Relaxed surfaces of TiPd3Cu2 (P-3m1)

Miller indices refer to the conventional cell with roughly a = 5.4 Å, c = 13.1 Å. A slab's termination, or an adsorbate's site, needn't be the most stable one. Unless it was free, the lattice is the bulk crystal's, which may come from another functional.

A (0001) slab (8 Cu, 12 Pd and 4 Ti atoms), relaxed in r2SCAN:
24
Lattice="5.4297 0 0 -2.7149 4.7023 0 0 0 25.8725" pbc="T T F"
Cu 0 3.135 7.387
Cu 1.269 0.732 7.454
Cu 4.161 0.732 7.454
Cu 2.715 3.237 7.454
Pd 2.715 0.001 9.517
Pd 1.358 2.351 9.517
Pd 4.072 2.351 9.517
Ti 0 0 9.634
Ti 2.715 1.567 11.681
Pd 0 1.571 11.81
Pd -1.354 3.917 11.81
Pd 1.354 3.917 11.81
Pd 1.36 0.785 14.062
Pd 4.069 0.785 14.062
Pd 2.715 3.131 14.062
Ti 0 3.135 14.191
Ti 0 0 16.239
Pd -1.357 2.352 16.355
Pd 1.357 2.352 16.355
Pd 0 4.701 16.355
Cu 0 1.465 18.419
Cu -1.446 3.97 18.419
Cu 1.446 3.97 18.419
Cu 2.715 1.567 18.486

A (0001) slab (8 Cu, 12 Pd and 4 Ti atoms), relaxed in r2SCAN:
24
Lattice="5.4297 0 0 -2.7149 4.7023 0 0 0 25.4709" pbc="T T F"
Pd 1.35 0.78 7.302
Pd 4.079 0.78 7.302
Pd 2.715 3.143 7.302
Ti 0 3.135 7.594
Ti 0 0 9.31
Pd 2.715 0.005 9.673
Pd 1.362 2.349 9.673
Pd 4.068 2.349 9.673
Cu 0 1.51 11.736
Cu -1.408 3.947 11.736
Cu 1.408 3.947 11.736
Cu 2.715 1.567 11.834
Cu 0 3.135 13.637
Cu 1.307 0.755 13.735
Cu 4.122 0.755 13.735
Cu 2.715 3.193 13.735
Pd -1.353 2.354 15.798
Pd 1.353 2.354 15.798
Pd 0 4.697 15.798
Ti 0 0 16.161
Ti 2.715 1.567 17.877
Pd 0 1.559 18.168
Pd -1.365 3.923 18.168
Pd 1.365 3.923 18.168

A (01-11) slab (24 Cu, 36 Pd and 12 Ti atoms), relaxed in r2SCAN:
72
Lattice="5.4297 0 0 -2.7149 13.8455 0 0 0 25.8733" pbc="T T F"
Pd 2.715 12.403 7.23
Pd 1.379 1.011 7.283
Pd 4.05 1.011 7.283
Pd 2.715 3.456 7.317
Pd -1.371 10.013 7.339
Pd 1.371 10.013 7.339
Ti 0 12.272 7.49
Ti 0 3.226 7.558
Cu 1.329 5.755 7.732
Cu 4.101 5.755 7.732
Cu 0 7.842 7.772
Cu 2.715 7.816 7.766
Ti 2.715 1.808 9.347
Ti 2.715 10.904 9.339
Pd -1.356 13.164 9.534
Pd 1.356 13.164 9.534
Pd 0 1.689 9.592
Pd 1.366 4.1 9.65
Pd 4.063 4.1 9.65
Pd 0 10.717 9.579
Cu 0 6.443 9.817
Cu 2.715 6.386 9.841
Cu -1.395 8.537 9.788
Cu 1.395 8.537 9.788
Pd 2.715 0.045 11.766
Pd 1.354 2.417 11.837
Pd 4.076 2.417 11.837
Cu 2.715 9.226 11.84
Pd -1.364 11.465 11.772
Pd 1.364 11.465 11.772
Pd 0 4.847 11.875
Cu -1.389 7.091 11.918
Cu 1.389 7.091 11.918
Cu 0 9.174 11.867
Ti 2.715 13.766 11.868
Ti 2.715 4.676 11.968
Ti 0 12.363 13.905
Pd 1.354 0.777 14.037
Pd 4.076 0.777 14.037
Ti 0 3.274 14.006
Cu 0 7.813 14.033
Cu 2.715 7.865 14.007
Cu -1.326 9.948 13.955
Cu 1.326 9.948 13.955
Pd 2.715 12.193 13.998
Pd 2.715 3.149 14.107
Pd 1.351 5.574 14.101
Pd 4.079 5.574 14.101
Cu 0 10.653 16.033
Cu -1.32 8.503 16.086
Cu 1.32 8.503 16.086
Cu 2.715 10.597 16.057
Pd -1.349 12.94 16.223
Pd 1.349 12.94 16.223
Pd 0 1.505 16.281
Pd 1.359 3.875 16.34
Pd 4.071 3.875 16.34
Pd 2.715 6.323 16.294
Ti 2.715 1.386 16.526
Ti 0 6.135 16.535
Cu 0 9.224 18.107
Cu 2.715 9.197 18.102
Cu -1.386 11.285 18.141
Cu 1.386 11.285 18.141
Ti 2.715 13.814 18.316
Ti 2.715 4.767 18.383
Pd -1.344 7.026 18.534
Pd 1.344 7.026 18.534
Pd 1.379 2.183 18.591
Pd 4.05 2.183 18.591
Pd 0 4.636 18.643
Pd 0 13.583 18.556

A (10-10) slab (24 Cu, 36 Pd and 12 Ti atoms), relaxed in r2SCAN:
72
Lattice="5.4297 0 0 0 13.0225 0 0 0 28.8047" pbc="T T F"
Pd 1.366 9.647 7.434
Pd 4.064 9.647 7.434
Pd 2.715 11.952 8.023
Ti 0 11.684 8.23
Cu 0 5.747 8.516
Cu 2.715 5.645 8.587
Pd 1.337 1.193 8.824
Pd 4.092 1.193 8.824
Cu 1.397 7.602 9.206
Cu 4.033 7.602 9.206
Pd 0 3.483 9.573
Ti 2.715 9.901 9.588
Ti 2.715 3.222 9.728
Pd 0 9.643 9.77
Pd 1.353 11.957 10.476
Pd 4.076 11.957 10.476
Cu 1.365 5.534 10.633
Cu 4.064 5.534 10.633
Ti 0 1.305 11.055
Pd 2.715 1.146 11.244
Cu 0 7.481 11.408
Cu 2.715 7.547 11.379
Pd 1.348 3.401 12.023
Pd 4.081 3.401 12.023
Pd 1.365 9.646 12.082
Pd 4.065 9.646 12.082
Pd 0 11.922 12.828
Cu 0 5.497 12.922
Cu 2.715 5.566 12.871
Ti 2.715 11.783 12.881
Pd 1.361 1.126 13.6
Pd 4.069 1.126 13.6
Cu 1.328 7.511 13.656
Cu 4.102 7.511 13.656
Ti 0 3.218 14.41
Pd 2.715 3.418 14.378
Pd 2.715 9.604 14.427
Ti 0 9.805 14.394
Cu 1.328 5.512 15.149
Cu 4.102 5.512 15.149
Pd 1.361 11.897 15.205
Pd 4.069 11.897 15.205
Ti 2.715 1.239 15.924
Cu 0 7.525 15.883
Cu 2.715 7.456 15.933
Pd 0 1.101 15.977
Pd 1.365 3.377 16.723
Pd 4.065 3.377 16.723
Pd 1.348 9.621 16.782
Pd 4.081 9.621 16.782
Cu 0 5.541 17.396
Cu 2.715 5.476 17.425
Pd 2.715 11.877 17.561
Ti 0 11.718 17.75
Cu 1.365 7.489 18.172
Cu 4.064 7.489 18.172
Pd 1.353 1.066 18.328
Pd 4.076 1.066 18.328
Pd 0 3.379 19.035
Ti 2.715 9.8 19.077
Ti 2.715 3.121 19.217
Pd 0 9.54 19.232
Cu 1.397 5.421 19.599
Cu 4.033 5.421 19.599
Pd 1.337 11.83 19.981
Pd 4.092 11.83 19.981
Cu 2.715 7.377 20.218
Cu 0 7.275 20.289
Ti 0 1.339 20.574
Pd 2.715 1.07 20.782
Pd 1.366 3.376 21.371
Pd 4.064 3.376 21.371

A (01-12) slab (24 Cu, 36 Pd and 12 Ti atoms), relaxed in r2SCAN:
72
Lattice="5.4297 0 0 0 16.0633 0 0 0 26.3404" pbc="T T F"
Pd 2.715 2.88 7.388
Ti 0 2.766 7.653
Pd 1.373 0.569 7.948
Pd 4.057 0.569 7.948
Pd 0 14.247 8.516
Cu 1.372 8.781 8.605
Cu 4.057 8.781 8.605
Ti 2.715 14.202 8.778
Cu 2.715 6.649 8.982
Cu 0 6.721 8.951
Pd 1.352 11.933 9.198
Pd 4.078 11.933 9.198
Pd 1.36 4.377 9.252
Pd 4.07 4.377 9.252
Ti 2.715 2.002 9.703
Pd 0 1.937 9.959
Cu 0 9.955 10.251
Cu 2.715 9.963 10.256
Pd 1.358 15.633 10.516
Pd 4.072 15.633 10.516
Cu 1.368 7.853 10.83
Cu 4.061 7.853 10.83
Ti 0 13.362 10.904
Pd 2.715 13.263 11.176
Pd 0 5.619 11.286
Ti 2.715 5.446 11.378
Pd 1.356 3.263 11.89
Pd 4.074 3.263 11.89
Cu 1.334 11.188 11.965
Cu 4.096 11.188 11.965
Pd 2.715 0.928 12.452
Ti 0 0.803 12.594
Cu 0 9.125 12.649
Cu 2.715 9.155 12.605
Pd 1.356 14.635 13.091
Pd 4.074 14.635 13.091
Pd 1.356 6.934 13.249
Pd 4.074 6.934 13.249
Ti 0 4.703 13.746
Cu 0 12.445 13.691
Cu 2.715 12.414 13.736
Pd 2.715 4.578 13.889
Cu 1.334 10.382 14.375
Cu 4.096 10.382 14.375
Pd 1.356 2.243 14.45
Pd 4.074 2.243 14.45
Ti 2.715 0.061 14.962
Pd 0 15.95 15.054
Pd 2.715 8.306 15.164
Ti 0 8.207 15.436
Cu 1.368 13.716 15.51
Cu 4.061 13.716 15.51
Pd 1.358 5.936 15.824
Pd 4.072 5.936 15.824
Cu 0 11.614 16.089
Cu 2.715 11.606 16.084
Pd 0 3.569 16.381
Ti 2.715 3.504 16.637
Pd 1.36 1.129 17.088
Pd 4.07 1.129 17.088
Pd 1.352 9.636 17.142
Pd 4.078 9.636 17.142
Cu 0 14.849 17.39
Cu 2.715 14.92 17.359
Ti 2.715 7.368 17.563
Cu 1.372 12.788 17.736
Cu 4.057 12.788 17.736
Pd 0 7.322 17.825
Pd 1.373 4.937 18.393
Pd 4.057 4.937 18.393
Ti 0 2.74 18.687
Pd 2.715 2.626 18.953
